Relaxed structures: bilayer Pb2Bi2S5

The layers stand free in vacuum.

One layer alone (2 Bi, 2 Pb and 5 S atoms), relaxed in r2SCAN+rVV10:
9
Lattice="4.0845 0 0 -2.0422 3.5373 0 0 0 45.36" pbc="T T F"
S 2.042 1.179 24.057
Bi 0 0 25.435
S 0 2.358 27.281
Pb 2.042 1.179 29.044
S 0 0 30.823
Pb 0 2.358 32.603
S 2.042 1.179 34.365
Bi 0 0 36.211
S 0 2.358 37.59
